Relaxed structures from a DFT study of MeOH adsorbed on hydroxylated monoclinic HfO2(-111), with 2.3 terminal OH and 2.3 bridging OH per nm²

They can include metastable forms and reference structures, such as a clean host or a free molecule. Learned potentials proposed many of the starting structures, and made any amorphous part.

A slab (CH16Hf36O79), relaxed in r2SCAN+rVV10 with the first 45 atoms held:
132
Lattice="11.8704 0 0 -4.9449 11.0328 0 0 0 28" pbc="T T F"
H 5.751 0.775 5.004
H 0.148 4.439 5
H 6.411 8.122 5.001
O 6.536 0.742 5.556
O 0.933 4.409 5.553
O 7.196 8.091 5.554
H 7.313 2.317 5.789
H 1.708 5.995 5.787
H -3.897 9.674 5.787
O 7.827 3.063 6.194
O 2.221 6.74 6.193
O -3.384 10.418 6.194
O 10.59 0.437 6.717
O 4.985 4.115 6.717
O -0.62 7.793 6.717
O 4.18 0.523 6.891
O -1.425 4.201 6.891
O 4.84 7.878 6.891
O 1.743 1.992 7.309
Hf 9.5 2.307 7.263
O 8.008 5.67 7.308
Hf 3.895 5.984 7.263
O 2.403 9.348 7.307
Hf -1.71 9.662 7.263
Hf 6.26 0.164 7.485
O 8.253 0.694 7.528
Hf 3.756 2.563 7.468
Hf 0.655 3.841 7.484
O 2.648 4.372 7.528
Hf -1.849 6.241 7.467
Hf 6.92 7.519 7.484
O -2.957 8.05 7.527
Hf 4.416 9.918 7.467
Hf 0.508 0.409 7.787
Hf 6.774 4.087 7.787
Hf 1.168 7.764 7.787
O 5.817 2.115 8.188
O 0.213 5.793 8.187
O 6.478 9.47 8.187
O -0.555 2.245 8.378
O 5.71 5.923 8.378
O 0.104 9.6 8.378
O 8.502 3.201 8.729
O 2.897 6.879 8.728
O -2.708 10.556 8.728
O 3.698 2.773 9.442
O -1.901 6.444 9.433
O 4.358 10.125 9.433
O 6.61 0.153 9.795
O 1.018 3.826 9.798
O 7.273 7.504 9.78
O 0.205 0.301 9.939
O 6.471 3.977 9.942
O 0.868 7.652 9.941
Hf 5.472 1.991 10.322
Hf -0.104 5.651 10.297
Hf 6.15 9.331 10.293
Hf -0.264 2.282 10.545
Hf 5.997 5.955 10.543
Hf 0.393 9.635 10.544
O 4.22 0.41 10.618
O -1.379 4.093 10.605
O 4.881 7.77 10.607
O 9.624 1.682 10.675
Hf 8.516 3.499 10.744
O 4.024 5.359 10.688
O -1.585 9.036 10.672
Hf 2.907 7.168 10.751
Hf -2.703 10.848 10.751
Hf 8.36 0.117 10.98
Hf 2.779 3.784 11.024
Hf -2.847 7.476 10.976
O 8.038 5.478 11.345
O 1.766 1.793 11.366
O 2.433 9.149 11.354
O 7.241 1.954 11.514
O 1.637 5.624 11.522
O -3.982 9.301 11.498
O -1.053 6.681 11.847
O 5.205 10.359 11.849
O 4.541 2.981 11.89
O -0.292 2.538 12.577
O 5.994 6.248 12.568
O 0.385 9.892 12.575
O 8.829 3.534 12.902
O 3.197 7.213 12.921
O -2.421 10.852 12.904
O 2.427 3.656 13.13
O -3.174 7.346 13.077
O 3.077 11.018 13.087
Hf 1.461 1.671 13.509
Hf 7.742 5.372 13.488
Hf 2.13 9.037 13.504
Hf 7.594 1.951 13.747
O 5.603 1.389 13.787
O -0.012 5.075 13.75
Hf 1.984 5.611 13.81
Hf -1.112 6.894 13.809
O 6.251 8.759 13.751
Hf -3.625 9.282 13.8
Hf 5.147 10.571 13.811
Hf 4.479 3.212 13.939
O 6.523 3.795 13.905
O 0.231 0.096 14.009
Hf -1.258 3.475 14.039
Hf 5.004 7.155 14.03
O 0.901 7.456 14.007
Hf -0.614 10.823 14.028
O 9.626 1.575 14.418
O 4.055 5.279 14.427
O -1.547 8.925 14.413
O 3.226 1.595 14.55
O -2.346 5.346 14.574
O 3.917 9.028 14.577
O 0.407 2.708 15.103
O 6.693 6.4 15.09
O 1.072 10.06 15.109
H 0.925 3.456 15.502
H 7.211 7.154 15.486
H 1.577 10.791 15.521
O 1.686 5.015 15.739
O 7.968 8.684 15.731
O 7.248 1.546 15.771
H 5.896 2.363 16.096
O 5.082 2.956 16.127
H 8.028 1.557 16.333
H 2.472 4.969 16.289
H -3.104 8.643 16.264
H 6.164 4.675 16.617
C 5.395 4.023 17.032
H 4.49 4.607 17.19
H 5.715 3.6 17.986

A slab (CH16Hf36O79), relaxed in r2SCAN+rVV10 with the first 45 atoms held:
132
Lattice="11.8704 0 0 -4.9449 11.0328 0 0 0 28" pbc="T T F"
H 5.751 0.775 5.004
H 0.148 4.439 5
H 6.411 8.122 5.001
O 6.536 0.742 5.556
O 0.933 4.409 5.553
O 7.196 8.091 5.554
H 7.313 2.317 5.789
H 1.708 5.995 5.787
H -3.897 9.674 5.787
O 7.827 3.063 6.194
O 2.221 6.74 6.193
O -3.384 10.418 6.194
O 10.59 0.437 6.717
O 4.985 4.115 6.717
O -0.62 7.793 6.717
O 4.18 0.523 6.891
O -1.425 4.201 6.891
O 4.84 7.878 6.891
O 1.743 1.992 7.309
Hf 9.5 2.307 7.263
O 8.008 5.67 7.308
Hf 3.895 5.984 7.263
O 2.403 9.348 7.307
Hf -1.71 9.662 7.263
Hf 6.26 0.164 7.485
O 8.253 0.694 7.528
Hf 3.756 2.563 7.468
Hf 0.655 3.841 7.484
O 2.648 4.372 7.528
Hf -1.849 6.241 7.467
Hf 6.92 7.519 7.484
O -2.957 8.05 7.527
Hf 4.416 9.918 7.467
Hf 0.508 0.409 7.787
Hf 6.774 4.087 7.787
Hf 1.168 7.764 7.787
O 5.817 2.115 8.188
O 0.213 5.793 8.187
O 6.478 9.47 8.187
O -0.555 2.245 8.378
O 5.71 5.923 8.378
O 0.104 9.6 8.378
O 8.502 3.201 8.729
O 2.897 6.879 8.728
O -2.708 10.556 8.728
O 3.699 2.772 9.434
O -1.908 6.449 9.44
O 4.363 10.121 9.434
O 6.614 0.148 9.781
O 1.005 3.831 9.794
O 7.282 7.504 9.798
O 0.207 0.296 9.941
O 6.47 3.979 9.938
O 0.866 7.656 9.942
Hf 5.49 1.976 10.294
Hf -0.132 5.668 10.321
Hf 6.16 9.329 10.297
Hf -0.267 2.278 10.542
Hf 6.001 5.959 10.545
Hf 0.392 9.633 10.545
O 4.221 0.415 10.603
O -1.385 4.086 10.62
O 4.887 7.77 10.608
O 9.625 1.679 10.673
O 4.02 5.36 10.676
Hf 2.911 7.178 10.744
O -1.581 9.037 10.69
Hf 8.507 3.492 10.751
Hf -2.698 10.848 10.75
Hf 8.363 0.119 10.98
Hf 2.755 3.795 10.979
Hf -2.827 7.461 11.021
O 2.432 9.155 11.349
O 1.773 1.797 11.35
O 8.029 5.469 11.364
O 7.229 1.946 11.5
O 1.638 5.633 11.509
O -3.969 9.302 11.521
O 5.212 10.357 11.849
O 4.545 3.003 11.85
O -1.067 6.656 11.885
O -0.275 2.526 12.574
O 5.973 6.215 12.58
O 0.392 9.932 12.568
O 8.79 3.503 12.907
O 3.22 7.21 12.906
O -2.411 10.9 12.917
O 2.417 3.661 13.089
O -3.183 7.329 13.126
O 3.091 11.023 13.081
Hf 1.472 1.68 13.501
Hf 7.727 5.35 13.507
Hf 2.131 9.049 13.497
Hf 1.986 5.628 13.744
O 5.593 1.405 13.757
Hf 7.586 1.927 13.806
Hf 4.489 3.215 13.812
O -0.001 5.057 13.762
O 6.254 8.75 13.759
Hf -3.62 9.291 13.803
Hf 5.153 10.57 13.811
Hf -1.124 6.895 13.932
O 0.908 7.465 13.899
O 0.241 0.101 14.01
Hf -1.271 3.469 14.017
O 6.497 3.776 14.011
Hf 5.006 7.152 14.041
Hf -0.601 10.831 14.034
O 9.665 1.571 14.413
O 4.021 5.25 14.421
O -1.558 8.963 14.394
O 3.257 1.673 14.579
O 9.493 5.28 14.563
O 3.918 9.022 14.573
O 0.41 2.711 15.114
O 6.676 6.387 15.109
O 1.077 10.066 15.092
H 0.916 3.438 15.525
H 7.194 7.139 15.499
H 1.594 10.81 15.499
O 7.313 1.334 15.736
O -3.891 8.693 15.74
O 1.644 5.294 15.782
H 0.386 6.226 16.113
O -0.504 6.702 16.104
H 8.114 1.286 16.265
H 2.438 5.31 16.324
H -3.089 8.694 16.27
H -2.342 6.476 16.991
H -1.248 5.106 17.223
C -1.305 6.197 17.173
H -0.965 6.625 18.118

A slab (CH16Hf36O79), relaxed in r2SCAN+rVV10 with the first 45 atoms held:
132
Lattice="11.8704 0 0 -4.9449 11.0328 0 0 0 28" pbc="T T F"
H 5.751 0.775 5.004
H 0.148 4.439 5
H 6.411 8.122 5.001
O 6.536 0.742 5.556
O 0.933 4.409 5.553
O 7.196 8.091 5.554
H 7.313 2.317 5.789
H 1.708 5.995 5.787
H -3.897 9.674 5.787
O 7.827 3.063 6.194
O 2.221 6.74 6.193
O -3.384 10.418 6.194
O 10.59 0.437 6.717
O 4.985 4.115 6.717
O -0.62 7.793 6.717
O 4.18 0.523 6.891
O -1.425 4.201 6.891
O 4.84 7.878 6.891
O 1.743 1.992 7.309
Hf 9.5 2.307 7.263
O 8.008 5.67 7.308
Hf 3.895 5.984 7.263
O 2.403 9.348 7.307
Hf -1.71 9.662 7.263
Hf 6.26 0.164 7.485
O 8.253 0.694 7.528
Hf 3.756 2.563 7.468
Hf 0.655 3.841 7.484
O 2.648 4.372 7.528
Hf -1.849 6.241 7.467
Hf 6.92 7.519 7.484
O -2.957 8.05 7.527
Hf 4.416 9.918 7.467
Hf 0.508 0.409 7.787
Hf 6.774 4.087 7.787
Hf 1.168 7.764 7.787
O 5.817 2.115 8.188
O 0.213 5.793 8.187
O 6.478 9.47 8.187
O -0.555 2.245 8.378
O 5.71 5.923 8.378
O 0.104 9.6 8.378
O 8.502 3.201 8.729
O 2.897 6.879 8.728
O -2.708 10.556 8.728
O 3.697 2.772 9.441
O -1.902 6.443 9.434
O 4.359 10.126 9.433
O 6.61 0.153 9.794
O 1.017 3.826 9.798
O 7.274 7.503 9.781
O 0.204 0.301 9.938
O 6.471 3.978 9.942
O 0.867 7.651 9.941
Hf 5.473 1.99 10.322
Hf -0.105 5.651 10.297
Hf 6.151 9.331 10.294
Hf -0.264 2.281 10.545
Hf 5.998 5.956 10.545
Hf 0.393 9.633 10.542
O 4.22 0.408 10.62
O -1.378 4.093 10.608
O 4.881 7.77 10.604
O 9.625 1.682 10.676
Hf 8.516 3.501 10.745
O 4.024 5.359 10.69
O -1.585 9.035 10.673
Hf 2.907 7.17 10.751
Hf -2.703 10.847 10.75
Hf 8.361 0.117 10.979
Hf 2.778 3.784 11.021
Hf -2.848 7.474 10.98
O 8.037 5.477 11.35
O 1.764 1.791 11.364
O 2.433 9.152 11.35
O 7.243 1.955 11.509
O 1.636 5.624 11.522
O -3.981 9.301 11.499
O -1.053 6.68 11.849
O 5.205 10.358 11.85
O 4.538 2.979 11.885
O -0.292 2.538 12.58
O 5.997 6.254 12.568
O 0.385 9.88 12.574
O 8.825 3.532 12.906
O 3.194 7.222 12.917
O -2.42 10.858 12.906
O 2.422 3.652 13.126
O -3.174 7.346 13.081
O 3.077 11.016 13.088
Hf 1.461 1.672 13.507
Hf 7.736 5.371 13.497
Hf 2.133 9.035 13.501
Hf 7.591 1.95 13.744
O 5.605 1.379 13.762
O -0.012 5.073 13.76
Hf 1.985 5.613 13.803
Hf -1.112 6.893 13.811
O 6.253 8.76 13.756
Hf -3.624 9.282 13.806
Hf 5.149 10.57 13.812
Hf 4.481 3.217 13.932
O 6.513 3.787 13.9
O 0.232 0.098 14.011
Hf -1.26 3.474 14.041
Hf 5.004 7.153 14.034
O 0.902 7.456 14.01
Hf -0.611 10.824 14.017
O 9.626 1.571 14.42
O 4.047 5.285 14.394
O -1.545 8.926 14.413
O 3.227 1.602 14.562
O -2.348 5.345 14.574
O 3.917 9.028 14.579
O 0.411 2.709 15.109
O 6.682 6.388 15.093
O 1.07 10.066 15.114
H 0.929 3.46 15.499
H 7.199 7.133 15.499
H 1.576 10.793 15.524
O 1.716 5.013 15.74
O 7.973 8.69 15.736
O 7.249 1.614 15.782
H 5.991 2.546 16.112
O 5.1 3.02 16.105
H 8.043 1.63 16.324
H 2.518 5.014 16.269
H -3.096 8.641 16.265
H 3.266 2.797 17.002
H 4.344 1.407 17.192
C 4.3 2.5 17.168
H 4.653 2.9 18.12

A slab (CH16Hf36O79), relaxed in r2SCAN+rVV10 with the first 45 atoms held:
132
Lattice="11.8704 0 0 -4.9449 11.0328 0 0 0 28" pbc="T T F"
H 5.751 0.775 5.004
H 0.148 4.439 5
H 6.411 8.122 5.001
O 6.536 0.742 5.556
O 0.933 4.409 5.553
O 7.196 8.091 5.554
H 7.313 2.317 5.789
H 1.708 5.995 5.787
H -3.897 9.674 5.787
O 7.827 3.063 6.194
O 2.221 6.74 6.193
O -3.384 10.418 6.194
O 10.59 0.437 6.717
O 4.985 4.115 6.717
O -0.62 7.793 6.717
O 4.18 0.523 6.891
O -1.425 4.201 6.891
O 4.84 7.878 6.891
O 1.743 1.992 7.309
Hf 9.5 2.307 7.263
O 8.008 5.67 7.308
Hf 3.895 5.984 7.263
O 2.403 9.348 7.307
Hf -1.71 9.662 7.263
Hf 6.26 0.164 7.485
O 8.253 0.694 7.528
Hf 3.756 2.563 7.468
Hf 0.655 3.841 7.484
O 2.648 4.372 7.528
Hf -1.849 6.241 7.467
Hf 6.92 7.519 7.484
O -2.957 8.05 7.527
Hf 4.416 9.918 7.467
Hf 0.508 0.409 7.787
Hf 6.774 4.087 7.787
Hf 1.168 7.764 7.787
O 5.817 2.115 8.188
O 0.213 5.793 8.187
O 6.478 9.47 8.187
O -0.555 2.245 8.378
O 5.71 5.923 8.378
O 0.104 9.6 8.378
O 8.502 3.201 8.729
O 2.897 6.879 8.728
O -2.708 10.556 8.728
O 3.698 2.77 9.434
O -1.907 6.451 9.441
O 4.364 10.121 9.433
O 6.612 0.148 9.78
O 1.005 3.831 9.796
O 7.283 7.503 9.798
O 0.208 0.296 9.941
O 6.47 3.979 9.939
O 0.866 7.655 9.942
Hf 5.489 1.976 10.294
Hf -0.133 5.668 10.322
Hf 6.161 9.329 10.297
Hf -0.267 2.279 10.544
Hf 6.002 5.959 10.545
Hf 0.392 9.633 10.543
O 4.221 0.415 10.607
O -1.386 4.087 10.618
O 4.887 7.77 10.605
O 9.626 1.681 10.672
O 4.019 5.359 10.674
Hf 2.911 7.177 10.743
O -1.581 9.036 10.689
Hf 8.508 3.493 10.751
Hf -2.699 10.846 10.751
Hf 8.364 0.121 10.976
Hf 2.755 3.795 10.98
Hf -2.826 7.461 11.023
O 2.433 9.156 11.345
O 1.773 1.794 11.354
O 8.031 5.471 11.366
O 7.228 1.945 11.498
O 1.636 5.632 11.514
O -3.968 9.301 11.521
O 4.545 3.004 11.85
O 5.212 10.359 11.847
O -1.064 6.658 11.889
O -0.275 2.537 12.575
O 5.973 6.216 12.577
O 0.389 9.926 12.568
O 8.789 3.497 12.904
O 3.224 7.212 12.902
O -2.408 10.89 12.921
O 2.417 3.663 13.088
O -3.178 7.334 13.13
O 3.092 11.024 13.076
Hf 1.47 1.681 13.504
Hf 7.726 5.348 13.508
Hf 2.137 9.05 13.487
Hf 1.989 5.628 13.746
O 5.591 1.404 13.752
Hf 7.586 1.926 13.8
Hf 4.487 3.216 13.811
O -0.002 5.066 13.786
O 6.254 8.752 13.751
Hf -3.621 9.288 13.811
Hf 5.153 10.571 13.809
Hf -1.126 6.889 13.939
O 0.917 7.472 13.903
O 0.241 0.1 14.007
Hf -1.274 3.468 14.028
O 6.496 3.773 14.009
Hf 5.008 7.153 14.039
Hf -0.601 10.832 14.03
O 9.663 1.57 14.413
O 4.021 5.252 14.418
O -1.55 8.957 14.427
O 9.491 5.273 14.549
O 3.257 1.673 14.577
O 3.919 9.023 14.573
O 0.412 2.705 15.11
O 6.672 6.385 15.103
O 1.088 10.077 15.09
H 0.916 3.434 15.522
H 7.19 7.132 15.502
H 1.607 10.831 15.484
O 7.309 1.327 15.731
O 7.954 8.69 15.739
O 1.643 5.229 15.772
H 0.294 6.043 16.095
O -0.525 6.63 16.126
H 8.107 1.286 16.263
H 2.423 5.242 16.334
H -3.128 8.645 16.285
H 0.513 8.38 16.604
C -0.222 7.699 17.033
H -1.142 8.248 17.225
H 0.14 7.278 17.972
